Relaxed surfaces of Fe5B2 (C2/c)

Miller indices refer to the conventional cell with roughly a = 11.4 Å, b = 4.5 Å, c = 5.4 Å, beta = 97.5°. A slab's termination, or an adsorbate's site, needn't be the most stable one. Unless it was free, the lattice is the bulk crystal's, which may come from another functional.

A (20-1) slab (12 B and 30 Fe atoms, net moment 71.7 μB), relaxed in r2SCAN:
42
Lattice="4.6117 0 0 2.3059 7.2646 0 0 0 25.2617" pbc="T T F"
Fe 0.522 0.41 7.186
B 6.016 6.161 7.157
Fe 4.051 2.814 7.617
Fe 1.819 4.197 7.574
Fe 4.124 5.522 7.582
B 1.508 2.205 7.815
Fe 2.81 0.541 8.036
B 3.177 4.429 9.095
Fe 6.432 6.062 9.195
Fe 0.51 1.218 9.53
Fe 2.678 2.483 9.564
Fe 5.09 3.813 9.581
Fe 4.121 6.202 10.003
B 3.213 0.577 10.071
B 1.407 2.768 11.138
Fe 2.819 4.389 11.171
Fe 1.91 0.835 11.618
Fe 4.119 2.128 11.623
Fe 6.436 6.792 11.606
Fe 5.127 4.532 12.049
B 3.734 6.154 12.068
B 3.184 1.111 13.194
Fe 1.79 2.733 13.212
Fe 2.799 5.136 13.639
Fe 5.008 6.429 13.644
Fe 0.482 0.473 13.656
Fe 4.099 2.875 14.091
B 5.511 4.497 14.124
B 3.704 6.687 15.191
Fe 2.797 1.063 15.259
Fe 1.828 3.451 15.681
Fe 4.24 4.781 15.698
Fe 6.407 6.047 15.732
Fe 0.486 1.203 16.067
B 3.741 2.835 16.167
Fe 4.108 6.724 17.226
B 5.41 5.06 17.447
Fe 2.866 4.451 17.645
Fe 2.794 1.743 17.679
Fe 5.099 3.067 17.688
B 0.902 1.103 18.105
Fe 6.395 6.854 18.076

A (111) slab (16 B and 40 Fe atoms, net moment 96.9 μB), relaxed in r2SCAN:
56
Lattice="6.111 0 0 -1.1606 6.9101 0 0 0 26.5148" pbc="T T F"
Fe 1.055 0.986 7.35
Fe 3.127 2.775 7.305
Fe 3.803 5.083 7.36
B 1.98 4.702 8.088
Fe 2.152 6.831 8.14
B 4.395 6.891 8.052
B 4.957 3.635 8.192
Fe -0.014 5.408 8.181
Fe 0.847 3.077 8.598
B 2.424 1.665 8.89
Fe 4.819 1.687 8.995
Fe 3.183 3.525 9.496
Fe 0.956 0.403 9.646
Fe 3.841 5.897 9.799
Fe 1.47 5.257 10.206
Fe -0.634 3.905 10.385
Fe 3.182 0.795 10.608
Fe 1.523 2.628 11.159
B 4.029 2.609 11.166
Fe 5.537 1.167 11.447
B 1.49 0.612 11.721
B 3.19 6.403 11.694
Fe 3.151 4.33 11.985
B 0.79 4.386 11.968
Fe -0.852 5.795 11.987
Fe 1.462 6.149 12.747
Fe 5.374 3.203 12.773
Fe 3.221 1.702 12.918
Fe 0.882 1.191 13.597
Fe 3.679 6.6 13.741
Fe 1.48 3.654 13.768
Fe 3.794 4.008 14.528
B 2.152 5.417 14.546
Fe -0.209 5.474 14.53
B 2.612 2.28 14.794
B -0.248 3.4 14.82
Fe 4.676 1.726 15.068
B 0.074 0.284 15.349
Fe 2.58 0.265 15.356
Fe 0.921 2.098 15.907
Fe 3.575 5.898 16.13
Fe 1.472 4.546 16.309
Fe 5.211 3.906 16.716
Fe 3.147 2.49 16.869
Fe -0.241 6.278 17.019
Fe 5.395 1.206 17.52
B 1.679 1.228 17.624
Fe 2.094 6.726 17.917
Fe 2.956 4.395 18.334
B 4.096 6.168 18.323
Fe 0.79 2.972 18.375
B 0.962 5.101 18.427
B 4.658 2.912 18.463
Fe 0.975 0.118 19.209
Fe 3.048 1.907 19.165
Fe 5.25 4.72 19.155

A (110) slab (12 B and 30 Fe atoms, net moment 70.7 μB), relaxed in r2SCAN:
42
Lattice="5.2753 0 0 -0.6713 6.074 0 0 0 26.8054" pbc="T T F"
Fe -0.162 3.081 7.386
B 1.817 2.787 7.782
Fe 3.148 1.246 7.881
Fe 1.547 4.952 8.111
Fe 0.766 0.979 8.546
B -0.479 4.96 8.53
Fe 3.334 3.553 8.813
B 4.378 1.935 9.441
Fe 0.657 3.276 9.566
Fe 3.359 5.921 9.601
B 2.26 4.292 10.379
Fe 2.521 1.806 10.471
Fe 0.593 5.581 10.514
Fe 4.084 3.707 11.24
Fe -0.154 1.465 11.314
Fe 2.631 5.681 11.993
B 1.689 0.921 12.127
Fe 1.469 3.345 12.085
Fe 0.011 5.283 12.923
Fe 3.288 1.845 13.048
B 4.881 3.155 13.046
B 4.327 0.239 13.76
Fe 0.644 1.549 13.757
Fe 3.25 4.186 13.883
Fe 2.464 0.05 14.72
B 2.244 2.474 14.679
Fe 0.63 3.788 14.812
Fe 4.086 1.93 15.491
Fe 4.452 5.761 15.566
Fe 1.412 1.588 16.334
Fe 2.668 3.888 16.291
B 1.002 5.176 16.427
Fe 3.276 0.118 17.24
Fe -0.098 3.548 17.204
B 4.831 1.459 17.364
Fe -0.072 5.915 17.992
Fe 3.167 2.415 18.26
B 3.74 4.509 18.275
Fe 1.715 4.516 18.694
Fe 0.785 2.148 18.924
B 2.116 0.608 19.023
Fe 4.095 0.313 19.419

A (11-1) slab (16 B and 40 Fe atoms, net moment 96 μB), relaxed in r2SCAN:
56
Lattice="6.111 0 0 2.3196 6.6118 0 0 0 27.2858" pbc="T T F"
Fe 7.042 4.387 7.25
Fe 5.547 6.524 7.557
B 6.358 2.502 7.69
Fe 2.46 2.433 7.775
Fe 0.887 0.589 8.013
B 7.556 6.222 7.997
Fe 4.917 3.921 8.452
Fe 4.779 1.509 8.619
Fe 2.625 4.794 8.976
B 4.333 5.897 9.108
B 3.447 2.955 9.57
Fe 7.078 2.99 9.595
Fe 6.409 5.54 9.62
Fe 2.641 1.025 10.099
Fe 0.29 0.286 10.434
Fe 4.96 2.394 10.926
B 1.841 4.982 10.951
Fe 4.273 4.951 10.969
B 0.916 1.994 11.439
Fe 2.624 3.13 11.449
Fe 6.582 6.427 11.87
Fe 6.476 3.974 12.064
Fe 2.03 0.676 12.53
B 3.755 1.774 12.503
Fe 2.679 5.407 12.821
B 5.052 5.397 12.859
Fe 5.816 1.358 13.024
Fe 4.376 3.519 13.437
Fe 2.005 2.9 13.849
Fe 6.676 5.061 14.262
B 1.329 1.022 14.427
Fe 3.702 1.012 14.465
B 2.626 4.645 14.783
Fe 4.351 5.743 14.756
Fe 6.016 2.445 15.222
Fe 8.23 6.604 15.415
Fe 3.757 3.289 15.837
B 5.465 4.425 15.847
B 4.54 1.437 16.335
Fe 2.109 1.468 16.317
Fe 1.421 4.025 16.36
Fe 6.091 6.133 16.852
Fe 3.74 5.394 17.187
Fe 6.084 0.879 17.666
Fe 5.414 3.429 17.691
B 2.934 3.464 17.716
B 2.048 0.522 18.178
Fe 3.756 1.625 18.309
Fe 7.713 4.91 18.667
Fe 1.464 2.498 18.834
B 4.936 0.197 19.288
Fe 5.494 5.83 19.273
Fe 3.921 3.986 19.511
B 6.134 3.917 19.596
Fe 3.154 6.507 19.729
Fe 5.45 2.032 20.036

A (311) slab (20 B and 50 Fe atoms, net moment 118 μB), relaxed in r2SCAN:
70
Lattice="7.0069 0 0 -2.9594 7.9686 0 0 0 26.0259" pbc="T T F"
Fe 3.25 7.629 7.173
B 3.972 5.794 7.328
Fe 0.222 3.35 7.609
B 0.103 5.413 7.581
Fe 2.19 4.946 7.938
Fe -1.316 6.819 7.915
Fe 5.147 1.95 7.975
Fe 5.073 4.41 8.321
Fe 2.801 2.576 8.436
Fe 1.128 7.156 8.42
Fe 0.633 1.121 8.649
B 2.596 0.583 8.758
B 5.77 0.365 9.127
Fe 3.707 6.494 9.274
B 1.174 3.312 9.443
Fe 0.186 5.132 9.587
B 4.267 3.043 9.778
Fe 4.146 0.99 10.137
Fe -0.711 2.568 10.09
Fe 2.803 4.412 10.271
Fe -0.958 7.333 10.352
Fe 1.885 1.806 10.77
Fe 5.15 4.699 10.919
Fe 6.689 0.203 10.977
Fe 1.646 6.617 11.052
B 3.658 6.124 11.323
Fe 0.803 3.956 11.609
B -0.187 5.824 11.585
Fe 4.11 2.694 11.94
B 5.048 0.844 12.011
B 1.22 0.567 12.294
Fe 3.228 0.045 12.548
Fe -1.809 6.511 12.619
Fe -0.264 1.994 12.673
Fe 3.026 4.872 12.815
Fe 2.896 7.308 13.211
Fe 2.138 2.217 13.353
Fe 0.724 5.669 13.406
Fe -1.354 4.166 13.478
B 0.654 3.645 13.732
B 3.833 3.367 14.015
Fe 4.772 1.518 14.086
Fe 1.071 0.256 14.417
B -0.898 6.356 14.441
B 2.264 6.057 14.703
Fe 2.192 4.008 15.049
Fe 4.276 5.564 14.974
Fe 0.771 7.481 15.107
Fe -0.011 2.406 15.256
Fe -0.127 4.847 15.674
Fe 3.118 7.768 15.755
Fe 2.585 1.644 15.936
Fe 4.736 3.221 15.889
B 4.614 1.168 16.248
Fe -1.271 7.048 16.439
B 0.7 0.899 16.583
Fe 2.215 5.686 16.752
B 3.111 3.846 16.899
B -0.722 3.629 17.268
Fe 1.241 3.09 17.377
Fe 6.08 1.636 17.59
Fe 4.794 5.025 17.606
Fe 0.849 7.771 17.705
Fe 3.734 2.262 18.051
Fe 0.231 5.361 18.111
Fe 3.731 7.235 18.088
Fe 1.652 0.862 18.417
B -1.188 6.767 18.445
B 1.949 6.387 18.698
Fe 2.671 4.552 18.853

A (42-1) slab (28 B and 70 Fe atoms, net moment 165.1 μB), relaxed in r2SCAN:
98
Lattice="7.6218 0 0 2.6437 10.3828 0 0 0 25.3209" pbc="T T F"
B 2.613 8.643 7.085
Fe 7.393 4.708 7.222
Fe 4.592 4.402 7.305
Fe 3.556 6.87 7.334
Fe 4.736 1.796 7.366
Fe 0.982 2.432 7.371
B 6.692 1.426 7.59
Fe 4.682 9.261 7.646
Fe 8.784 9.905 7.574
B 6.758 10.276 7.561
B 3.015 2.889 7.795
Fe 6.088 6.701 7.915
Fe 8.615 7.396 7.864
Fe 2.213 4.8 7.989
Fe 2.834 0.991 8.746
B 5.913 4.892 8.838
Fe 6.663 2.983 8.865
Fe 6.784 8.83 8.893
Fe 0.319 0.522 8.955
Fe 2.914 8.376 9.087
B 2.24 6.418 9.248
B 4.905 7.852 9.204
Fe 7.888 5.522 9.433
Fe 4.228 5.916 9.402
Fe 5.388 0.904 9.547
Fe 4.143 3.422 9.462
Fe 1.619 2.959 9.568
B 8.758 9.306 9.554
B 1.518 1.109 10.526
Fe 4.856 9.494 10.518
Fe 8.709 7.51 10.63
Fe 6.122 6.995 10.698
Fe 6.047 4.484 10.824
Fe 2.353 5.016 10.764
B 5.418 2.526 10.866
B 8.042 4.047 10.954
Fe 3.473 1.586 11.146
Fe 7.405 2.093 11.063
Fe 9.975 9.95 11.157
Fe 3.641 7.468 11.312
Fe 7.39 9.449 11.26
B 4.354 5.499 11.385
Fe 4.263 3.627 12.292
Fe 8.008 5.654 12.284
B 7.309 7.633 12.28
Fe 5.558 1.103 12.401
Fe 1.693 3.128 12.368
Fe 1.623 0.616 12.511
B 3.599 9.078 12.615
B 3.627 0.189 12.706
Fe 5.602 8.652 12.81
Fe 9.289 8.164 12.92
B 7.538 1.635 13.041
Fe 6.839 3.613 13.037
Fe 2.962 5.64 13.029
Fe 5.532 6.139 12.953
B 2.872 3.768 13.936
Fe 3.585 1.799 14.009
Fe 10.101 10.201 14.061
Fe 3.753 7.682 14.175
Fe 7.516 9.7 14.163
Fe 7.442 7.174 14.258
B 6.805 5.22 14.367
Fe 8.8 4.783 14.497
B 1.808 6.741 14.455
Fe 1.103 2.272 14.623
Fe 4.873 4.251 14.557
Fe 6.139 1.757 14.691
B 5.708 8.159 14.795
Fe 5.013 10.156 14.803
Fe 5.606 6.308 15.753
Fe 9.459 8.364 15.774
B 8.733 10.344 15.767
Fe 2.998 3.351 15.918
Fe 6.959 3.746 15.888
Fe 3.082 5.845 15.859
B 2.321 1.415 16.117
B 4.986 2.849 16.073
Fe 4.312 0.891 16.234
Fe 0.441 0.438 16.427
Fe 6.907 8.745 16.366
B 1.313 4.376 16.482
Fe 8.184 6.284 16.455
Fe 4.391 8.276 16.575
Fe 5.012 4.467 17.332
Fe 1.137 2.566 17.406
Fe 6.232 1.872 17.457
B 4.211 6.379 17.526
Fe 2.544 0.006 17.675
B 8.155 7.842 17.731
Fe 8.707 9.745 17.747
B 3.112 9.374 17.759
Fe 3.669 2.397 17.987
Fe 2.633 4.865 18.016
Fe 6.243 6.836 17.95
Fe 2.49 7.471 17.955
Fe 7.454 4.56 18.099
B 4.612 0.624 18.236

A (310) slab (16 B and 40 Fe atoms, net moment 96.2 μB), relaxed in r2SCAN:
56
Lattice="5.2753 0 0 -0.6713 8.9124 0 0 0 25.6863" pbc="T T F"
B 2.241 7.141 7.271
Fe 3.378 8.893 7.366
Fe 4.062 6.367 7.671
Fe 0.669 8.269 7.852
B 4.294 2.046 8.105
Fe 3.348 3.826 8.091
Fe 1.567 5.562 8.411
Fe 0.669 3.147 8.538
Fe 2.512 1.489 8.868
B 4.881 4.902 8.927
Fe 2.614 7.706 9.264
Fe 5.149 0.78 9.42
B 2.199 3.676 9.844
Fe -0.009 6.946 9.803
B 1.017 8.84 9.927
Fe 3.318 5.454 10.171
Fe 4.129 2.877 10.339
Fe 0.636 4.699 10.734
Fe 1.479 2.059 10.998
B 3.667 7.43 11.065
Fe 3.303 0.3 11.154
B 4.89 1.471 11.716
Fe -0.03 8.599 11.658
Fe 1.797 6.802 11.756
Fe 2.63 4.094 12.058
Fe 4.456 6.069 12.378
Fe -0.007 3.342 12.705
B 1.026 5.203 12.802
B 2.236 0.057 12.884
Fe 3.269 1.918 12.982
Fe 3.409 8.103 13.309
Fe 0.632 1.166 13.628
Fe 0.793 7.371 13.93
B 3.646 3.789 13.97
Fe 2.62 5.573 14.029
Fe -0.041 4.96 14.533
B 4.198 6.743 14.622
Fe 1.783 3.201 14.688
Fe 2.625 0.561 14.952
Fe 4.408 2.383 15.347
Fe 4.547 8.718 15.515
B 1.063 1.584 15.842
B 1.573 5.332 15.759
Fe 2.599 7.226 15.883
Fe 3.388 4.48 16.266
Fe -0.024 6.466 16.422
B 3.656 0.358 16.759
Fe 0.75 3.771 16.818
Fe 2.592 2.113 17.148
Fe 1.023 8.61 17.275
Fe -0.086 1.434 17.595
B 4.243 3.214 17.581
Fe 1.921 5.903 17.834
Fe 3.803 7.805 18.015
Fe 4.487 5.279 18.32
B 0.349 7.031 18.415

A (31-1) slab (16 B and 40 Fe atoms, net moment 96.5 μB), relaxed in r2SCAN with the first 21 atoms held:
56
Lattice="7.0069 0 0 1.9486 7.3685 0 0 0 24.2346" pbc="T T F"
Fe 2.836 3.558 10.519
Fe 7.673 5.45 10.481
Fe 4.202 6.997 10.737
B 3.122 1.466 11.034
B 2.683 5.641 11.007
B 6.272 1.728 11.342
B 5.834 5.902 11.315
Fe 4.754 0.371 11.612
Fe 6.119 3.811 11.83
Fe 1.283 1.919 11.869
Fe 4.15 5.178 12.43
Fe 2.008 7.049 12.366
Fe 3.912 2.566 12.632
Fe 1.77 4.436 12.568
Fe 2.689 0.327 13.128
Fe 6.808 5.803 13.167
Fe 6.225 1.875 13.385
B 4.706 0.518 13.655
B 7.093 3.712 13.682
B 0.85 0.78 13.963
B 3.237 3.973 13.99
Fe 3.209 0.648 7.176
Fe 0.848 0.016 7.369
Fe 0.688 2.417 7.448
Fe 4.875 5.346 7.428
Fe 5.589 1.28 7.858
Fe 3.665 3.168 7.941
B 5.745 3.392 8.115
Fe 7.268 4.839 8.123
B 8.093 6.655 8.281
B 1.811 3.636 8.725
B 4.244 6.82 8.729
Fe 2.7 5.461 8.88
Fe 2.214 1.557 9.168
Fe 6.262 6.996 9.217
Fe 5.045 4.749 9.718
Fe 7.114 2.944 9.762
Fe 6.98 0.354 9.902
Fe 4.812 2.203 9.93
Fe 1.741 2.591 14.217
Fe 5.263 4.167 14.516
Fe 3.172 6.049 14.464
Fe 4.033 1.906 15.04
Fe 8.135 7.362 15.024
Fe 5.706 6.735 15.251
Fe 7.892 4.729 15.363
Fe 6.732 2.471 15.664
Fe 1.697 0.745 15.89
Fe 3.221 4.042 16.118
B 1.638 2.868 16.225
B 4.12 5.984 16.314
B 4.955 3.026 16.466
B 7.193 6.239 16.558
Fe 5.724 4.835 16.803
Fe 5.267 0.919 16.94
Fe 2.194 6.197 16.9

A (11-3) slab (28 B and 70 Fe atoms, net moment 167.3 μB), relaxed in r2SCAN:
98
Lattice="6.111 0 0 -0.3111 13.6236 0 0 0 24.6882" pbc="T T F"
Fe 3.238 0.784 7.126
B -0.02 11.163 7.134
Fe 0.91 2.032 7.199
Fe 4.683 2.915 7.322
Fe 0.679 13.159 7.285
Fe 1.146 4.567 7.373
B 3.433 4.688 7.407
B 5.353 0.852 7.488
Fe 4.43 10.029 7.53
Fe 4.163 7.132 7.6
Fe 2.074 11.093 7.644
B 1.922 7.427 7.697
Fe 0.63 9.126 7.693
Fe 4.484 12.504 7.845
B 2.001 1.223 8.74
Fe 2.706 3.211 8.713
Fe 4.99 4.88 8.698
Fe 2.618 5.872 8.766
Fe 0.325 6.915 8.814
Fe 2.747 8.872 8.849
B 5.069 8.567 8.865
B 3.592 11.106 9.124
Fe -0.036 11.157 9.241
Fe 2.28 12.857 9.247
Fe 4.155 1.183 9.317
Fe 0.271 0.299 9.381
Fe 0.336 2.935 9.447
B 0.894 4.993 9.435
B 3.751 5.17 10.346
Fe 4.315 7.188 10.319
Fe 0.545 8.871 10.331
Fe 4.374 9.737 10.463
Fe 2.115 10.799 10.6
Fe 4.414 12.412 10.567
B 0.748 12.498 10.634
Fe 1.99 1.496 10.831
B 5.697 1.551 10.816
Fe 4.298 3.174 10.815
Fe 2.036 4.228 10.957
Fe 1.913 6.775 10.975
B 2.635 8.73 10.951
Fe 5.786 5.152 11.055
Fe -0.005 11.125 12.016
Fe 2.309 12.809 12.036
Fe 0.31 0.087 12.101
B 5.476 9.148 12.067
Fe 4.189 1.116 12.189
Fe 0.401 2.825 12.239
B 2.803 2.817 12.228
Fe 3.661 5.411 12.449
B 1.258 5.418 12.46
Fe -0.127 7.119 12.499
Fe 3.752 8.148 12.587
B 4.385 12.711 12.622
Fe 1.441 9.05 12.653
Fe 3.755 10.734 12.673
Fe 4.386 3.084 13.633
Fe 2.148 1.461 13.713
Fe 2.026 4.007 13.731
B 1.116 13.129 13.738
Fe 5.875 5.062 13.873
Fe 2.072 6.74 13.858
B 4.476 6.685 13.872
B 3.002 9.361 14.055
Fe 5.448 9.448 14.121
Fe 1.635 11.061 14.088
Fe 5.487 12.122 14.226
B 0.311 3.065 14.342
Fe 5.858 1.048 14.369
Fe 3.206 12.988 14.357
Fe 3.726 5.301 15.241
B 3.168 3.242 15.253
Fe 3.79 7.936 15.307
Fe -0.093 7.052 15.371
Fe 1.47 9.002 15.441
Fe 3.787 10.702 15.447
B 0.158 10.753 15.564
Fe 1.003 12.987 15.84
B 4.793 13.292 15.823
Fe 3.736 1.32 15.874
Fe 1.444 2.364 15.922
B 2.06 7.012 15.948
Fe 5.182 3.356 15.99
Fe 1.356 5.024 15.975
Fe 5.377 9.356 16.843
B 2.139 0.809 16.991
Fe 1.676 10.766 17.045
Fe 3.12 12.733 16.995
Fe 6.01 1.104 17.089
B 4.819 7.384 17.2
Fe 5.432 11.83 17.158
B 0.629 3.548 17.281
Fe 2.916 3.669 17.316
Fe 5.489 5.321 17.367
Fe 3.071 8.7 17.403
Fe 3.151 6.204 17.489
Fe 0.823 7.452 17.562
B 3.77 10.696 17.555

A (30-1) slab (28 B and 70 Fe atoms, net moment 166.9 μB), relaxed in r2SCAN:
98
Lattice="4.6117 0 0 0 18.3324 0 0 0 24.5741" pbc="T T F"
Fe 0.281 4.456 7.221
Fe 2.024 13.622 7.221
Fe 1.69 6.794 7.259
Fe 0.616 15.96 7.259
B 3.164 0.978 7.502
B 3.682 6.185 7.476
Fe 4.139 8.14 7.482
B 3.753 10.144 7.502
B 3.235 15.351 7.476
Fe 2.779 17.306 7.482
Fe 0.457 0.258 7.791
Fe 1.849 9.425 7.791
Fe 1.751 2.47 7.898
Fe 0.555 11.636 7.898
Fe 4.075 2.443 8.647
Fe 2.843 11.609 8.647
Fe 2.773 4.716 8.666
Fe 4.144 13.882 8.666
B 0.878 8.032 9.039
B 1.428 17.198 9.039
B 0.879 4.021 9.123
Fe 0.366 6.018 9.069
B 1.426 13.187 9.123
Fe 1.939 15.184 9.069
Fe 2.777 7.273 9.352
Fe 4.141 16.439 9.352
Fe 2.777 0.437 9.461
Fe 4.141 9.603 9.461
Fe 0.47 0.352 10.306
Fe 1.836 9.519 10.306
Fe 1.79 2.661 10.381
Fe 0.516 11.828 10.381
B 3.719 1.954 10.679
Fe 4.179 3.942 10.657
B 3.703 5.941 10.66
B 3.198 11.12 10.679
Fe 2.738 13.108 10.657
B 3.215 15.107 10.66
Fe 1.795 5.206 10.957
Fe 0.51 14.372 10.957
Fe 0.514 7.516 11.053
Fe 1.792 16.682 11.053
Fe 2.823 7.464 11.921
Fe 4.095 16.63 11.921
Fe 2.777 0.602 11.987
Fe 4.141 9.769 11.987
Fe 0.365 1.873 12.287
B 0.857 3.862 12.266
B 1.448 9.049 12.308
Fe 1.941 11.039 12.287
B 1.448 13.028 12.266
B 0.857 18.216 12.308
Fe 2.777 3.143 12.588
Fe 4.141 12.309 12.588
Fe 4.095 5.447 12.653
Fe 2.823 14.614 12.653
Fe 1.792 5.396 13.521
Fe 0.514 14.562 13.521
Fe 0.51 7.705 13.617
Fe 1.795 16.872 13.617
B 3.719 1.791 13.895
B 3.215 6.971 13.914
Fe 2.738 8.969 13.917
B 3.198 10.958 13.895
B 3.703 16.137 13.914
Fe 4.179 18.136 13.917
Fe 1.79 1.084 14.193
Fe 0.516 10.25 14.193
Fe 0.47 3.393 14.269
Fe 1.836 12.559 14.269
Fe 2.777 3.309 15.113
Fe 4.141 12.475 15.113
Fe 4.141 5.638 15.222
Fe 2.777 14.804 15.222
B 1.428 4.88 15.536
Fe 1.939 6.894 15.505
B 1.426 8.89 15.451
B 0.878 14.046 15.536
Fe 0.366 16.06 15.505
B 0.879 18.057 15.451
Fe 4.075 1.303 15.927
Fe 4.144 8.196 15.908
Fe 2.843 10.469 15.927
Fe 2.773 17.362 15.908
Fe 1.751 1.275 16.676
Fe 0.555 10.441 16.676
Fe 0.457 3.487 16.783
Fe 1.849 12.653 16.783
B 3.164 2.767 17.073
Fe 2.779 4.772 17.092
B 3.235 6.727 17.098
B 3.753 11.934 17.073
Fe 4.139 13.938 17.092
B 3.682 15.893 17.098
Fe 0.616 6.118 17.315
Fe 1.69 15.284 17.315
Fe 2.024 8.456 17.353
Fe 0.281 17.622 17.353

A (10-1) slab (20 B and 50 Fe atoms, net moment 120.1 μB), relaxed in r2SCAN:
70
Lattice="4.6117 0 0 0 11.9069 0 0 0 26.5882" pbc="T T F"
Fe 1.804 10.665 7.187
Fe 4.014 9.361 7.64
Fe 2.917 3.411 7.702
Fe 0.459 6.987 8.027
B 1.516 8.878 8.006
Fe 1.845 1.127 8.068
B 0.851 3.035 8.169
B 3.263 11.442 8.313
B 3.605 5.424 8.497
Fe 4.162 1.446 8.766
Fe 2.768 7.339 8.757
Fe 1.625 4.999 9.019
Fe 0.498 10.997 9.107
Fe 2.702 9.719 9.55
Fe 4.186 3.777 9.607
Fe 1.799 2.57 10.034
Fe 0.503 8.516 9.951
Fe 2.833 0.124 10.401
Fe 4.083 6.099 10.429
B 3.723 2.107 10.692
B 3.206 8.08 10.669
B 1.41 10.509 10.929
B 0.881 4.579 10.964
Fe 0.527 0.58 11.166
Fe 1.795 6.531 11.168
Fe 2.786 4.146 11.644
Fe 4.127 10.081 11.617
Fe 0.386 2.913 12.07
Fe 1.909 8.855 12.051
Fe 2.79 1.676 12.487
Fe 4.133 7.636 12.475
Fe 0.508 5.25 12.91
Fe 1.798 11.183 12.887
B 0.874 1.23 13.128
B 1.429 7.191 13.142
B 3.182 9.653 13.446
B 3.738 3.708 13.46
Fe 2.813 5.662 13.701
Fe 4.104 11.594 13.679
Fe 1.822 3.261 14.101
Fe 0.478 9.208 14.113
Fe 4.225 2.024 14.519
Fe 2.702 7.989 14.537
Fe 1.826 0.792 14.944
Fe 0.485 6.763 14.971
Fe 4.085 4.357 15.423
Fe 2.817 10.313 15.42
B 3.73 0.359 15.624
B 3.202 6.336 15.659
B 0.889 2.83 15.896
B 1.406 8.764 15.92
Fe 1.778 4.813 16.187
Fe 0.529 10.745 16.159
Fe 2.812 2.367 16.554
Fe 4.109 8.328 16.638
Fe 0.425 1.161 16.981
Fe 1.909 7.125 17.039
Fe 4.114 5.847 17.481
Fe 2.987 11.845 17.569
Fe 0.449 3.491 17.823
Fe 1.843 9.505 17.831
B 1.007 11.42 18.091
B 1.349 5.402 18.275
B 3.761 1.902 18.419
Fe 2.767 3.811 18.521
B 3.096 7.966 18.582
Fe 4.153 9.857 18.562
Fe 1.694 1.526 18.886
Fe 0.597 7.483 18.948
Fe 2.808 6.18 19.401

A (40-1) slab (16 B and 40 Fe atoms, net moment 95.5 μB), relaxed in r2SCAN with the first 21 atoms held:
56
Lattice="4.6117 0 0 2.3059 11.3657 0 0 0 24.62" pbc="T T F"
B 3.727 5.317 10.425
Fe 1.817 4.549 10.638
Fe 6.407 8.925 10.591
Fe 5.122 6.83 11.03
Fe 5.1 11.207 10.982
B 3.191 10.438 11.195
Fe 0.391 1.048 11.462
B 0.885 3.024 11.729
Fe 2.795 2.256 11.943
Fe 2.817 6.633 11.895
Fe 4.101 4.537 12.334
Fe 4.123 8.914 12.286
B 6.033 8.146 12.499
Fe 6.527 10.121 12.766
B 3.727 0.731 13.034
Fe 1.795 4.34 13.199
Fe 4.123 11.329 13.247
Fe 0.511 2.245 13.638
Fe 5.1 6.621 13.59
B 3.191 5.853 13.804
Fe 2.697 7.829 14.071
Fe 1.662 6.771 7.198
B 3.573 6.056 7.397
Fe 4.09 7.957 7.588
B 3.742 9.945 7.912
Fe 4.281 2.068 8.113
Fe 6.435 9.191 8.104
Fe 2.809 4.429 8.409
Fe 2.833 0.022 8.5
B 0.927 3.705 8.668
Fe 4.949 5.598 8.769
B 5.443 7.608 9.116
Fe 2.817 11.231 9.255
Fe 2.742 6.844 9.365
Fe 1.81 2.102 9.614
Fe 4.109 9.112 9.769
B 3.711 1.362 9.943
Fe 4.215 3.342 10.155
B 3.172 9.813 14.321
Fe 2.807 2.062 14.457
Fe 5.076 9.065 14.537
Fe 4.137 4.344 14.903
Fe 6.385 11.31 15.006
B 1.434 3.545 15.111
Fe 1.918 5.549 15.369
B 5.978 7.538 15.565
Fe 4.09 11.135 15.775
Fe 4.098 6.794 15.948
Fe 0.461 1.991 16.15
Fe 2.802 9.007 16.196
B 3.139 1.255 16.329
Fe 2.777 3.231 16.641
B 3.228 5.16 16.921
Fe 5.207 4.491 17.045
Fe 5.126 9.027 16.965
Fe 2.002 6.878 17.362
